Relaxed structures: Imma MgB7(001) on P63/mmc MoSe2(0001)

1 cell of MgB7(001) on 6 of MoSe2(0001), with [100] along [1-100]; the film is strained by −3.7% and −4.7% in the plane and +1.5% along its normal. The learned potential PET-MAD placed the film on the substrate, for up to three pairs of terminations. DFT then relaxed up to 6 Å on each side of the interface, with the rest of the substrate held and the rest of the film rigid, and the same atoms of each slab alone.

The interface (112 B, 16 Mg, 24 Mo and 48 Se atoms), relaxed in r2SCAN+rVV10:
200
Lattice="0 5.733 0 -9.9299 0 0 0 0 56" pbc="T T F"
Se -8.27 0.955 7.053
Se -4.96 0.955 7.053
Se -1.65 0.955 7.053
Se -9.925 3.822 7.053
Se -6.615 3.822 7.053
Se -3.305 3.822 7.053
Mo -9.927 1.91 8.708
Mo -6.617 1.91 8.708
Mo -3.307 1.91 8.708
Mo -8.272 4.777 8.708
Mo -4.962 4.777 8.708
Mo -1.652 4.777 8.708
Se -8.273 0.954 10.357
Se -4.963 0.954 10.357
Se -1.653 0.954 10.357
Se -9.928 3.821 10.357
Se -6.617 3.821 10.357
Se -3.308 3.821 10.357
Se -6.62 1.911 13.642
Se -3.31 1.911 13.642
Se 0 1.911 13.642
Se -8.275 4.777 13.642
Se -4.965 4.777 13.642
Se -1.655 4.777 13.642
Mo -8.275 0.956 15.301
Mo -4.965 0.956 15.301
Mo -1.655 0.956 15.301
Mo -6.62 3.822 15.301
Mo -3.31 3.822 15.301
Mo 0 3.822 15.301
Se -6.62 1.911 16.96
Se -3.31 1.911 16.96
Se 0 1.911 16.96
Se -8.275 4.777 16.96
Se -4.965 4.777 16.96
Se -1.655 4.777 16.96
Se -8.275 0.956 20.205
Se -4.965 0.956 20.205
Se -1.655 0.956 20.205
Se -6.62 3.822 20.205
Se -3.31 3.822 20.205
Se 0 3.822 20.205
Mo -6.62 1.911 21.864
Mo -3.31 1.911 21.864
Mo 0 1.911 21.864
Mo -8.275 4.777 21.864
Mo -4.965 4.777 21.864
Mo -1.655 4.777 21.864
Se -8.275 0.956 23.523
Se -4.965 0.956 23.523
Se -1.655 0.956 23.523
Se -6.62 3.822 23.523
Se -3.31 3.822 23.523
Se 0 3.822 23.523
Se -9.927 1.9 26.683
Se -6.608 1.891 26.693
Se -3.316 1.891 26.693
Se -4.962 4.749 26.696
Se -8.267 4.758 26.706
Se -1.657 4.758 26.707
Mo -8.273 0.959 28.342
Mo -1.651 0.958 28.343
Mo -4.962 0.922 28.354
Mo -9.927 3.79 28.352
Mo -6.601 3.788 28.357
Mo -3.322 3.788 28.357
Se -9.927 1.893 30.026
Se -6.608 1.877 30.018
Se -3.316 1.877 30.018
Se -4.962 4.748 30.03
Se -8.252 4.778 29.994
Se -1.671 4.778 29.995
Mg -9.922 4.354 32.09
B -8.25 2.915 33.121
B -1.662 2.916 33.121
B -6.826 2.086 33.27
B -3.086 2.086 33.271
B -6.816 3.746 33.261
B -3.097 3.747 33.26
Mg -4.955 5.678 33.316
B -9.119 0.07 33.682
B -0.793 0.07 33.682
B -8.269 1.452 34.034
B -1.643 1.453 34.033
B -8.264 4.392 34.033
B -1.648 4.392 34.033
B -5.781 2.914 34.365
B -4.132 2.914 34.365
B -9.117 2.916 34.65
B -0.796 2.916 34.65
B -6.678 1.45 34.863
B -3.234 1.45 34.863
B -6.676 4.384 34.866
B -3.236 4.384 34.865
B -5.985 0.051 35.455
B -3.927 0.051 35.456
Mg -9.921 0.07 35.8
B -8.132 2.015 35.787
B -1.781 2.015 35.786
B -8.136 3.825 35.787
B -1.776 3.825 35.788
B -6.661 2.919 35.93
B -3.251 2.922 35.93
Mg -4.953 1.506 36.502
Mg -4.958 4.337 36.513
B -6.615 0.052 37.151
B -3.297 0.053 37.151
B -8.105 0.965 37.27
B -1.804 0.963 37.267
B -8.109 4.874 37.267
B -1.807 4.872 37.269
Mg -9.921 2.924 37.469
B -5.99 2.914 37.624
B -3.92 2.925 37.623
B -6.65 1.485 38.214
B -3.25 1.486 38.21
B -6.661 4.352 38.21
B -3.262 4.353 38.215
B -9.095 0.054 38.423
B -0.817 0.051 38.42
B -4.131 0.055 38.75
B -5.783 0.05 38.75
B -8.216 1.486 38.964
B -1.683 1.482 38.959
B -8.228 4.354 38.958
B -1.696 4.351 38.963
B -8.891 2.925 39.549
B -1.02 2.912 39.548
Mg -4.952 2.909 39.672
B -6.758 0.958 39.912
B -3.156 0.967 39.908
B -6.758 4.871 39.909
B -3.155 4.88 39.912
B -8.247 0.051 40.031
B -1.665 0.057 40.035
Mg -9.921 1.486 40.644
Mg -9.921 4.353 40.639
B -8.246 2.916 41.248
B -1.665 2.925 41.245
B -6.755 2.003 41.371
B -3.155 2.015 41.368
B -6.756 3.824 41.365
B -3.156 3.836 41.371
Mg -4.958 0.043 41.605
B -1.026 0.047 41.731
B -8.885 0.058 41.731
B -8.226 1.487 42.323
B -1.696 1.486 42.317
B -8.215 4.353 42.318
B -1.685 4.351 42.322
B -5.782 2.918 42.528
B -4.13 2.921 42.531
B -9.096 2.922 42.857
B -0.818 2.917 42.858
B -6.661 1.485 43.07
B -3.263 1.487 43.066
B -6.648 4.349 43.066
B -3.251 4.353 43.072
B -5.985 0.046 43.656
B -3.926 0.059 43.657
Mg -9.917 0.043 43.78
B -8.123 2.002 44.022
B -1.793 2.001 44.02
B -8.119 3.836 44.018
B -1.791 3.835 44.019
B -6.626 2.919 44.137
B -3.285 2.92 44.135
Mg -4.961 1.482 44.736
Mg -4.953 4.364 44.752
B -6.665 0.052 45.328
B -3.246 0.056 45.329
B -8.139 0.959 45.505
B -1.771 0.961 45.504
Mg -9.92 2.936 45.488
B -8.141 4.877 45.506
B -1.77 4.878 45.505
B -5.96 2.918 45.829
B -3.951 2.916 45.829
B -6.666 1.514 46.401
B -3.245 1.513 46.401
B -6.671 4.316 46.406
B -3.239 4.316 46.403
B -9.104 0.049 46.682
B -0.807 0.049 46.683
B -5.773 0.044 46.865
B -4.137 0.044 46.865
B -8.223 1.536 47.266
B -1.687 1.536 47.269
B -8.244 4.309 47.269
B -1.668 4.308 47.265
B -9.117 2.937 47.641
B -0.795 2.935 47.641
B -6.743 0.898 48.018
B -3.164 0.894 48.014
Mg -4.96 2.878 47.993
B -6.764 4.939 48.002
B -3.147 4.939 48
B -8.189 0.045 48.209
B -1.721 0.042 48.209
Mg -9.92 1.267 48.992

The strained slab of Imma MgB7(001) alone (112 B and 16 Mg atoms), relaxed in r2SCAN+rVV10:
128
Lattice="0 5.733 0 -9.9299 0 0 0 0 30.24" pbc="T T F"
Mg -9.921 4.28 6.642
B -8.233 2.889 7.571
B -1.677 2.889 7.571
B -6.799 3.722 7.744
B -3.112 3.722 7.744
Mg -4.96 0.013 7.823
B -6.809 2.058 7.753
B -3.101 2.058 7.755
B -9.113 0.053 8.153
B -0.797 0.053 8.153
B -8.265 1.434 8.51
B -1.646 1.434 8.511
B -8.252 4.375 8.5
B -1.659 4.376 8.499
B -5.78 2.897 8.857
B -4.131 2.897 8.856
B -9.114 2.901 9.108
B -0.798 2.901 9.108
B -6.672 4.371 9.345
B -3.24 4.371 9.344
B -6.681 1.436 9.351
B -3.23 1.436 9.351
B -5.988 0.038 9.945
B -3.924 0.037 9.945
Mg -9.92 0.068 10.272
B -8.137 2.005 10.262
B -1.775 2.004 10.261
B -8.138 3.813 10.258
B -1.773 3.813 10.258
B -6.664 2.907 10.415
B -3.247 2.91 10.415
Mg -4.953 1.494 10.985
Mg -4.958 4.324 10.996
B -6.616 0.04 11.634
B -3.296 0.041 11.634
B -1.802 0.952 11.748
B -8.11 4.864 11.746
B -1.805 4.862 11.748
B -8.107 0.954 11.751
Mg -9.92 2.918 11.952
B -5.99 2.902 12.105
B -3.92 2.913 12.104
B -6.649 1.473 12.695
B -3.25 1.474 12.691
B -6.66 4.34 12.691
B -3.261 4.342 12.696
B -9.095 0.042 12.904
B -0.817 0.04 12.901
B -5.783 0.038 13.231
B -4.131 0.044 13.231
B -8.216 1.474 13.445
B -1.683 1.47 13.44
B -8.228 4.342 13.439
B -1.696 4.339 13.444
B -8.89 2.913 14.03
B -1.02 2.9 14.029
Mg -4.951 2.897 14.153
B -6.758 0.946 14.393
B -3.156 0.956 14.389
B -6.758 4.859 14.391
B -3.155 4.868 14.393
B -8.246 0.039 14.513
B -1.665 0.046 14.516
Mg -9.921 1.474 15.125
Mg -9.92 4.342 15.12
B -8.245 2.904 15.729
B -1.665 2.913 15.726
B -3.155 2.003 15.849
B -6.756 3.812 15.846
B -6.755 1.992 15.852
B -3.155 3.825 15.852
Mg -4.957 0.031 16.086
B -8.885 0.046 16.212
B -1.025 0.035 16.213
B -8.226 1.475 16.804
B -1.696 1.474 16.798
B -8.215 4.341 16.799
B -1.684 4.34 16.803
B -5.782 2.906 17.009
B -4.13 2.909 17.012
B -9.096 2.91 17.339
B -0.818 2.905 17.339
B -3.263 1.475 17.547
B -6.648 4.337 17.548
B -6.661 1.473 17.552
B -3.251 4.341 17.553
B -5.985 0.034 18.137
B -3.925 0.047 18.138
Mg -9.916 0.031 18.261
B -8.122 1.99 18.503
B -1.793 1.99 18.501
B -8.118 3.824 18.499
B -1.79 3.823 18.5
B -6.626 2.908 18.618
B -3.285 2.909 18.616
Mg -4.96 1.47 19.217
Mg -4.952 4.352 19.234
B -6.664 0.04 19.809
B -3.245 0.044 19.81
B -8.139 0.947 19.986
B -1.77 0.949 19.985
Mg -9.919 2.924 19.969
B -8.141 4.865 19.988
B -1.77 4.867 19.986
B -5.96 2.906 20.31
B -3.95 2.904 20.31
B -6.665 1.502 20.882
B -3.245 1.501 20.883
B -6.671 4.304 20.887
B -3.239 4.305 20.884
B -9.104 0.037 21.164
B -0.806 0.037 21.164
B -5.773 0.032 21.347
B -4.136 0.032 21.346
B -8.222 1.524 21.748
B -1.667 4.296 21.747
B -1.686 1.524 21.75
B -8.244 4.298 21.751
B -9.116 2.925 22.122
B -0.795 2.924 22.122
B -6.742 0.886 22.499
B -3.164 0.882 22.495
Mg -4.96 2.866 22.475
B -6.763 4.928 22.483
B -3.146 4.927 22.481
B -8.189 0.033 22.69
B -1.72 0.03 22.69
Mg -9.919 1.255 23.473
